Relaxed structures: P63/mmc Hf2S(0001) on R-3m GeSb2Te4(0001)

7 cells of Hf2S(0001) on 4 of GeSb2Te4(0001), with [41-50] along [1-210]; the film is strained by −4.3% and −4.3% in the plane and +2.6% along its normal. The learned potential PET-MAD placed the film on the substrate, for up to three pairs of terminations. DFT then relaxed up to 6 Å on each side of the interface, with the rest of the substrate held and the rest of the film rigid, and the same atoms of each slab alone.

The interface (8 Ge, 28 Hf, 14 S, 16 Sb and 32 Te atoms), relaxed in r2SCAN+rVV10:
98
Lattice="8.5197 0 0 -4.2598 7.3783 0 0 0 50.4" pbc="T T F"
Te 0.002 2.46 6.621
Te 4.262 2.46 6.621
Te -2.128 6.149 6.621
Te 2.132 6.149 6.621
Sb 2.136 1.232 8.32
Sb 6.395 1.232 8.32
Sb 0.006 4.921 8.32
Sb 4.265 4.921 8.32
Te 0.001 0.002 10.33
Te 4.261 0.002 10.33
Te -2.129 3.692 10.33
Te 2.131 3.692 10.33
Ge 0 2.459 11.987
Ge 4.26 2.459 11.987
Ge -2.13 6.149 11.987
Ge 2.13 6.149 11.987
Te 2.13 1.23 13.676
Te 6.39 1.23 13.676
Te 0 4.919 13.676
Te 4.26 4.919 13.676
Sb 0 0 15.684
Sb 4.26 0 15.684
Sb -2.13 3.689 15.684
Sb 2.13 3.689 15.684
Te 0 2.459 17.384
Te 4.26 2.459 17.384
Te -2.13 6.149 17.384
Te 2.13 6.149 17.384
Te 2.13 1.23 20.339
Te 6.39 1.23 20.339
Te 0 4.919 20.339
Te 4.26 4.919 20.339
Sb 0 0 22.039
Sb 4.26 0 22.039
Sb -2.13 3.689 22.039
Sb 2.13 3.689 22.039
Te 0 2.459 24.048
Te 4.26 2.459 24.048
Te -2.13 6.149 24.048
Te 2.13 6.149 24.048
Ge 2.13 1.23 25.737
Ge 6.39 1.23 25.737
Ge 0 4.919 25.737
Ge 4.26 4.919 25.737
Te 2.145 3.696 27.194
Te -2.013 3.687 27.434
Te 0.023 7.338 27.383
Te 4.195 7.246 27.744
Sb -2.655 5.571 29.415
Sb 1.891 7.211 29.551
Sb 1.415 4.368 29.82
Sb 4.106 3.494 30.468
Te 2.511 1.669 32.515
Te 6.593 2.798 32.491
Te -0.049 5.89 32.537
Te 3.615 6.008 32.498
Hf 4.262 3.414 34.456
Hf 6.758 1.163 34.734
Hf 1.81 5.503 34.748
Hf 3.673 0.241 34.767
Hf 1.109 2.36 34.773
Hf -1.21 4.457 34.753
Hf -3.569 6.652 34.817
Hf 4.886 1.689 37.078
Hf 2.479 3.73 37.085
Hf 5.456 4.781 37.101
Hf 0.008 5.856 37.149
Hf 1.843 0.6 37.174
Hf -0.61 2.687 37.155
Hf 3.047 6.904 37.164
S 3.07 2.005 38.933
S 6.082 3.051 38.935
S 0.633 4.095 38.929
S 3.661 5.139 38.934
S -1.823 6.198 38.937
S 1.219 7.281 38.932
S 0.007 0.94 38.954
Hf 1.837 0.587 40.759
Hf 4.88 1.641 40.759
Hf -0.597 2.696 40.759
Hf 2.446 3.75 40.759
Hf 5.488 4.804 40.759
Hf 0.012 5.858 40.759
Hf 3.054 6.912 40.759
Hf 3.663 0.235 43.194
Hf 6.705 1.289 43.194
Hf 1.228 2.343 43.194
Hf 4.271 3.397 43.194
Hf -1.206 4.451 43.194
Hf 1.837 5.505 43.194
Hf -3.64 6.559 43.194
S 0.01 0.936 44.806
S 3.053 1.99 44.806
S 6.096 3.044 44.806
S 0.619 4.098 44.806
S 3.661 5.152 44.806
S -1.815 6.206 44.806
S 1.227 7.26 44.806

The strained slab of P63/mmc Hf2S(0001) alone (28 Hf and 14 S atoms), relaxed in r2SCAN+rVV10:
42
Lattice="8.5197 0 0 -4.2598 7.3783 0 0 0 23.04" pbc="T T F"
Hf 6.686 0.334 6.486
Hf 1.209 1.388 6.486
Hf 4.252 2.442 6.486
Hf -1.225 3.496 6.486
Hf 1.817 4.55 6.486
Hf 4.86 5.604 6.486
Hf -0.617 6.658 6.486
Hf 4.87 0.688 8.85
Hf -0.606 1.742 8.85
Hf 2.436 2.796 8.85
Hf 5.479 3.85 8.85
Hf 0.002 4.904 8.85
Hf 3.045 5.958 8.85
Hf -2.432 7.012 8.85
S 3.042 1.04 10.667
S 6.085 2.094 10.667
S 0.608 3.147 10.667
S 3.651 4.202 10.667
S -1.826 5.256 10.667
S 1.216 6.31 10.667
S 4.259 7.364 10.667
Hf 4.868 0.688 12.489
Hf -0.609 1.742 12.489
Hf 2.434 2.796 12.489
Hf 5.477 3.85 12.489
Hf 0 4.904 12.489
Hf 3.043 5.958 12.489
Hf -2.434 7.012 12.489
Hf 6.694 0.335 14.924
Hf 1.217 1.389 14.924
Hf 4.259 2.443 14.924
Hf -1.218 3.497 14.924
Hf 1.825 4.551 14.924
Hf 4.868 5.606 14.924
Hf -0.609 6.66 14.924
S 3.041 1.036 16.536
S 6.084 2.09 16.536
S 0.607 3.144 16.536
S 3.65 4.198 16.536
S -1.827 5.253 16.536
S 1.216 6.306 16.536
S 4.258 7.361 16.536
